Relaxed structures from a DFT study of Y substituting for Al at the (10-14) twin boundary in corundum Al2O3

They can include metastable forms and reference structures, such as a clean host or a free molecule. Learned potentials proposed many of the starting structures, and made any amorphous part.

A slab (95 Al, 144 O and 1 Y atoms), relaxed in r2SCAN:
240
Lattice="4.7595 6.9977 0 -4.7595 6.9977 0 0 0 43.73" pbc="T T F"
O 2.525 6.021 6.538
O -2.546 6.257 6.648
Y -1.529 8.178 6.788
O -0.142 0.806 6.895
O -0.159 6.657 7.029
O -2.129 10.299 7.087
O -1.965 3.485 7.243
Al -1.265 5.238 7.548
Al -1.425 11.863 7.468
Al 3.484 8.827 7.629
Al 1.397 6.479 7.773
Al -3.842 6.673 7.779
O 0.318 11.765 7.89
Al 1.269 2.998 8.214
O 0.446 4.607 8.225
O 1.87 8.282 8.16
Al 1.224 10.174 8.169
O -2.923 8.221 8.403
O -0.212 9.295 8.981
O -0.3 2.278 9.1
O -2.108 5.671 9.131
O 2.636 5.658 9.051
O -4.378 6.673 9.753
O 0.45 6.697 9.815
O 1.934 3.236 9.896
O 1.908 10.29 9.86
Al 1.138 8.363 10.04
Al 1.159 4.94 10.067
Al -3.581 8.325 10.133
Al 1.234 12.009 10.174
Al 3.525 6.262 10.549
Al -1.156 9.778 10.512
Al -1.203 2.812 10.6
Al -1.163 6.288 10.566
O -1.913 7.964 10.835
O 2.812 7.979 10.777
O -0.434 11.477 10.797
O -0.451 4.476 10.867
O 0.262 1.938 11.615
O 2.112 5.468 11.603
O 0.271 8.96 11.582
O -2.644 5.504 11.659
O -1.918 2.964 12.388
O -0.449 6.466 12.402
O 4.301 6.458 12.371
O -1.909 9.955 12.39
Al 3.572 8.139 12.647
Al -1.188 8.154 12.641
Al -1.189 11.636 12.638
Al -1.179 4.663 12.668
Al 1.2 2.527 13.12
Al 1.199 6.026 13.117
Al 1.188 9.522 13.105
Al -3.578 6.034 13.151
O 0.467 4.21 13.39
O -2.837 7.717 13.391
O 1.926 7.714 13.372
O 0.463 11.211 13.378
O -0.269 1.708 14.16
O -2.105 5.206 14.176
O 2.659 5.21 14.155
O -0.263 8.708 14.154
O 0.464 6.198 14.942
O -2.83 9.698 14.944
O 1.929 9.694 14.936
O 0.459 13.198 14.941
Al 1.196 4.386 15.198
Al -3.565 7.892 15.203
Al 1.193 7.886 15.195
Al 1.199 11.375 15.202
Al -1.184 2.268 15.678
Al -1.184 5.768 15.685
Al 3.571 5.766 15.678
Al -1.181 9.266 15.676
O -0.447 3.953 15.957
O -1.922 7.453 15.955
O 2.837 7.452 15.952
O -0.447 10.951 15.953
O 0.274 1.445 16.698
O -2.646 4.942 16.7
O 2.115 4.944 16.695
O 0.275 8.444 16.694
O -0.437 5.946 17.509
O -1.933 9.445 17.509
O 2.825 9.443 17.508
O -0.437 12.943 17.508
Al -1.178 4.139 17.773
Al -1.194 7.641 17.772
Al 3.566 7.639 17.771
Al -1.177 11.138 17.772
Al 1.182 1.977 18.225
Al -3.553 5.476 18.225
Al 1.207 5.476 18.224
Al 1.182 8.974 18.223
O 0.466 3.659 18.558
O -2.837 7.158 18.557
O 1.922 7.158 18.556
O 0.466 10.656 18.557
O -0.255 1.291 19.202
O -2.116 4.79 19.203
O 2.643 4.79 19.201
O -0.254 8.288 19.201
O 0.441 5.537 20.103
O -2.812 9.035 20.103
O 1.948 9.035 20.103
O 0.44 12.534 20.103
Al 1.363 3.838 20.341
Al -3.735 7.337 20.341
Al 1.025 7.337 20.341
Al 1.363 10.835 20.342
Al -1.184 2.139 20.925
Al -1.188 5.637 20.924
Al 3.572 5.638 20.925
Al -1.184 9.137 20.925
O -1.859 3.991 21.33
O -0.513 7.49 21.329
O 4.247 7.49 21.329
O -1.859 10.989 21.329
O 0.304 3.039 21.8
O -2.676 6.538 21.8
O 2.084 6.538 21.8
O 0.304 10.037 21.8
O -0.462 5.51 22.752
O -1.911 9.009 22.752
O 2.849 9.009 22.752
O -0.461 12.508 22.752
Al -1.19 3.834 23.015
Al -1.183 7.332 23.015
Al 3.577 7.332 23.015
Al -1.19 10.832 23.015
Al 1.195 2.471 23.401
Al -3.567 5.97 23.401
Al 1.193 5.97 23.401
Al 1.195 9.469 23.401
O 0.483 0.779 23.706
O -2.855 4.279 23.706
O 1.904 4.279 23.706
O 0.483 7.777 23.706
O -0.256 3.262 24.47
O -2.116 6.762 24.471
O 2.643 6.762 24.471
O -0.256 10.26 24.47
O 0.462 5.79 25.265
O -2.834 9.289 25.264
O 1.926 9.289 25.264
O 0.462 12.788 25.265
Al 1.195 4.103 25.514
Al -3.567 7.602 25.514
Al 1.192 7.602 25.514
Al 1.195 11.101 25.514
Al -1.188 2.716 25.993
Al -1.183 6.216 25.994
Al 3.576 6.216 25.994
Al -1.188 9.713 25.993
O -0.461 1.031 26.246
O -1.911 4.531 26.246
O 2.849 4.531 26.246
O -0.461 8.029 26.246
O 0.271 3.539 27.025
O -2.643 7.039 27.027
O 2.116 7.039 27.027
O 0.271 10.536 27.025
O -0.459 6.047 27.816
O -1.915 9.546 27.814
O 2.845 9.546 27.814
O -0.459 13.045 27.816
Al -1.186 4.359 28.069
Al -1.188 7.858 28.073
Al 3.572 7.858 28.073
Al -1.186 11.357 28.069
Al 1.192 2.979 28.538
Al -3.566 6.483 28.539
Al 1.193 6.483 28.539
Al 1.192 9.977 28.538
O 0.464 1.292 28.799
O -2.838 4.794 28.796
O 1.921 4.794 28.796
O 0.464 8.29 28.799
O -0.263 3.8 29.575
O -2.109 7.3 29.584
O 2.65 7.3 29.584
O -0.263 10.797 29.575
O 0.465 6.311 30.369
O -2.837 9.806 30.361
O 1.923 9.806 30.361
O 0.465 13.309 30.369
Al 1.197 4.623 30.614
Al -3.565 8.119 30.628
Al 1.194 8.119 30.628
Al 1.197 11.621 30.614
Al -1.186 3.25 31.087
Al -1.186 6.736 31.095
Al 3.573 6.736 31.095
Al -1.186 10.248 31.087
O -1.909 5.053 31.34
O 2.85 5.053 31.34
O -0.46 1.555 31.353
O -0.46 8.552 31.353
O 0.27 4.071 32.116
O -2.64 7.551 32.143
O 2.12 7.551 32.143
O 0.269 11.068 32.116
O -1.926 3.069 32.914
O -1.926 10.067 32.914
O -0.451 6.575 32.951
O 4.309 6.574 32.951
Al -1.171 4.865 33.189
Al -1.194 8.398 33.159
Al 3.565 8.398 33.159
Al -1.171 11.863 33.189
Al 1.199 3.58 33.64
Al 1.199 10.578 33.64
Al -3.535 6.937 33.658
Al 1.225 6.937 33.658
O 0.461 1.849 33.876
O -2.808 5.285 33.883
O 1.952 5.285 33.883
O 0.461 8.847 33.876
O -0.239 4.289 34.666
O -2.142 7.843 34.692
O 2.617 7.843 34.692
O -0.239 11.287 34.666
O -4.218 6.837 35.51
O 0.542 6.837 35.51
Al 1.038 1.733 35.601
O 1.994 3.288 35.626
Al 1.038 8.731 35.601
O 1.994 10.286 35.626
Al 1.209 5.103 35.986
Al -1.125 7.175 36.038
Al 3.635 7.175 36.038
Al 1.209 12.101 35.986
Al -1.067 3.796 36.295
Al -1.067 10.794 36.295
O -0.527 1.886 36.499
O -1.948 5.692 36.465
O 2.811 5.692 36.465
O -0.527 8.884 36.499
O 0.21 4.478 37.233
O 0.21 11.476 37.233

A slab (96 Al and 144 O atoms), relaxed in r2SCAN:
240
Lattice="4.7595 6.9977 0 -4.7595 6.9977 0 0 0 43.73" pbc="T T F"
O 2.362 5.906 6.532
O -2.549 6.025 6.503
O -0.245 0.677 6.899
O -1.925 3.438 7.248
O -1.941 10.151 7.208
O -0.357 7.049 7.288
Al -1.321 5.291 7.486
Al -3.743 6.663 7.52
Al -1.426 11.871 7.472
Al 3.471 8.781 7.619
Al 1.28 6.506 7.741
Al -1.268 8.479 7.724
O 0.313 11.743 7.947
O 0.429 4.675 8.088
Al 1.287 10.198 8.132
Al 1.25 3.024 8.153
O 1.86 8.279 8.196
O -2.9 8.183 8.332
O -0.247 9.265 9.014
O -0.269 2.282 9.059
O -2.095 5.662 9.126
O 2.623 5.661 9.053
O -4.374 6.684 9.808
O 1.922 3.24 9.851
O 0.455 6.696 9.859
O 1.889 10.273 9.853
Al 1.179 4.963 10.075
Al -3.6 8.302 10.099
Al 1.166 8.358 10.062
Al 1.216 12.036 10.119
Al 3.538 6.264 10.537
Al -1.195 2.816 10.579
Al -1.174 6.271 10.565
Al -1.187 9.801 10.581
O -0.437 4.47 10.845
O -1.917 7.972 10.813
O 2.829 7.984 10.78
O -0.441 11.474 10.801
O 0.266 1.946 11.599
O -2.643 5.491 11.643
O 2.118 5.469 11.611
O 0.266 8.96 11.585
O -1.916 2.964 12.378
O -0.456 6.459 12.403
O 4.298 6.457 12.388
O -1.913 9.962 12.383
Al -1.186 8.141 12.644
Al 3.574 8.14 12.638
Al -1.184 11.656 12.644
Al -1.184 4.657 12.66
Al 1.193 2.526 13.11
Al -3.574 6.031 13.136
Al 1.196 6.026 13.118
Al 1.19 9.524 13.104
O 0.465 4.21 13.384
O -2.836 7.717 13.38
O 1.924 7.715 13.367
O 0.462 11.21 13.378
O -0.268 1.71 14.153
O -2.105 5.205 14.17
O 2.656 5.209 14.159
O -0.266 8.708 14.151
O 0.463 6.199 14.939
O -2.83 9.697 14.936
O 1.929 9.694 14.932
O 0.461 13.198 14.939
Al 1.197 4.384 15.195
Al -3.566 7.89 15.196
Al 1.194 7.887 15.191
Al 1.198 11.378 15.198
Al -1.184 2.268 15.673
Al -1.184 5.768 15.681
Al 3.573 5.767 15.677
Al -1.183 9.266 15.673
O 2.837 7.453 15.948
O -0.447 3.953 15.953
O -1.922 7.453 15.95
O -0.447 10.951 15.951
O 0.274 1.446 16.692
O -2.646 4.942 16.696
O 2.115 4.943 16.694
O 0.275 8.444 16.69
O -0.437 5.946 17.506
O -1.934 9.444 17.505
O 2.825 9.444 17.505
O -0.438 12.944 17.505
Al -1.178 4.139 17.769
Al -1.194 7.641 17.768
Al 3.565 7.64 17.768
Al -1.178 11.138 17.769
Al 1.181 1.977 18.221
Al -3.553 5.476 18.222
Al 1.207 5.476 18.221
Al 1.181 8.974 18.219
O 0.466 3.659 18.554
O -2.838 7.158 18.553
O 1.922 7.158 18.552
O 0.466 10.656 18.554
O -0.255 1.291 19.198
O -2.116 4.79 19.2
O 2.643 4.79 19.199
O -0.255 8.288 19.198
O 0.441 5.536 20.099
O -2.812 9.035 20.099
O 1.947 9.034 20.099
O 0.441 12.534 20.099
Al 1.363 3.837 20.338
Al -3.734 7.336 20.338
Al 1.025 7.336 20.338
Al 1.363 10.835 20.338
Al -1.184 2.138 20.922
Al -1.188 5.637 20.921
Al 3.571 5.637 20.921
Al -1.184 9.136 20.922
O -1.859 3.99 21.327
O -0.513 7.49 21.326
O 4.247 7.49 21.326
O -1.859 10.989 21.326
O 0.304 3.038 21.797
O -2.675 6.537 21.797
O 2.084 6.537 21.797
O 0.304 10.036 21.797
O -0.461 5.51 22.749
O -1.91 9.009 22.749
O 2.849 9.008 22.749
O -0.461 12.508 22.749
Al -1.189 3.833 23.012
Al -1.182 7.332 23.012
Al 3.577 7.332 23.012
Al -1.189 10.831 23.012
Al 1.195 2.471 23.398
Al -3.567 5.97 23.398
Al 1.193 5.97 23.398
Al 1.195 9.468 23.398
O 0.483 0.779 23.703
O -2.855 4.278 23.703
O 1.905 4.278 23.703
O 0.483 7.777 23.703
O -0.255 3.262 24.468
O -2.116 6.761 24.468
O 2.644 6.761 24.468
O -0.255 10.26 24.468
O 0.462 5.79 25.262
O -2.833 9.288 25.262
O 1.926 9.288 25.262
O 0.462 12.787 25.262
Al 1.196 4.103 25.511
Al -3.567 7.602 25.512
Al 1.193 7.601 25.512
Al 1.196 11.1 25.511
Al -1.188 2.715 25.991
Al -1.183 6.215 25.991
Al 3.577 6.215 25.991
Al -1.188 9.713 25.991
O -0.46 1.03 26.244
O -1.911 4.53 26.243
O 2.849 4.53 26.243
O -0.46 8.028 26.244
O 0.271 3.538 27.022
O -2.643 7.039 27.025
O 2.117 7.039 27.025
O 0.271 10.536 27.022
O -0.458 6.047 27.814
O -1.914 9.545 27.811
O 2.845 9.545 27.811
O -0.458 13.044 27.814
Al -1.186 4.358 28.066
Al -1.187 7.857 28.07
Al 3.572 7.857 28.07
Al -1.186 11.356 28.066
Al 1.192 2.978 28.535
Al -3.566 6.482 28.537
Al 1.194 6.482 28.537
Al 1.192 9.976 28.535
O 0.464 1.292 28.797
O -2.838 4.793 28.793
O 1.922 4.793 28.793
O 0.465 8.29 28.797
O -0.262 3.799 29.572
O -2.109 7.299 29.582
O 2.651 7.299 29.582
O -0.262 10.796 29.572
O 0.466 6.31 30.367
O -2.836 9.805 30.359
O 1.923 9.805 30.359
O 0.466 13.308 30.367
Al 1.198 4.622 30.612
Al -3.564 8.119 30.626
Al 1.195 8.118 30.626
Al 1.198 11.62 30.612
Al -1.186 3.249 31.085
Al -1.186 6.735 31.093
Al 3.574 6.735 31.093
Al -1.186 10.247 31.085
O -1.909 5.052 31.338
O 2.851 5.053 31.338
O -0.46 1.554 31.35
O -0.46 8.551 31.35
O 0.27 4.07 32.114
O -2.639 7.55 32.14
O 2.12 7.55 32.14
O 0.27 11.067 32.114
O -1.925 3.068 32.911
O -0.45 6.574 32.949
O 4.309 6.574 32.949
O -1.925 10.066 32.911
Al -1.171 4.864 33.187
Al -1.194 8.397 33.157
Al 3.566 8.397 33.157
Al -1.17 11.862 33.187
Al 1.2 3.579 33.638
Al 1.2 10.577 33.638
Al -3.534 6.936 33.656
Al 1.225 6.936 33.656
O 0.462 1.848 33.874
O -2.807 5.284 33.881
O 1.953 5.284 33.881
O 0.462 8.846 33.874
O -0.239 4.288 34.664
O -2.141 7.843 34.69
O 2.618 7.842 34.69
O -0.239 11.286 34.664
O -4.217 6.836 35.508
O 0.542 6.836 35.508
Al 1.039 1.732 35.599
O 1.995 3.288 35.624
Al 1.039 8.73 35.599
O 1.995 10.285 35.624
Al 1.21 5.102 35.984
Al -1.124 7.174 36.036
Al 3.636 7.174 36.036
Al 1.21 12.1 35.984
Al -1.066 3.795 36.293
Al -1.066 10.792 36.293
O -0.526 1.885 36.497
O -1.948 5.691 36.464
O 2.812 5.691 36.464
O -0.527 8.883 36.497
O 0.21 4.477 37.231
O 0.21 11.475 37.231
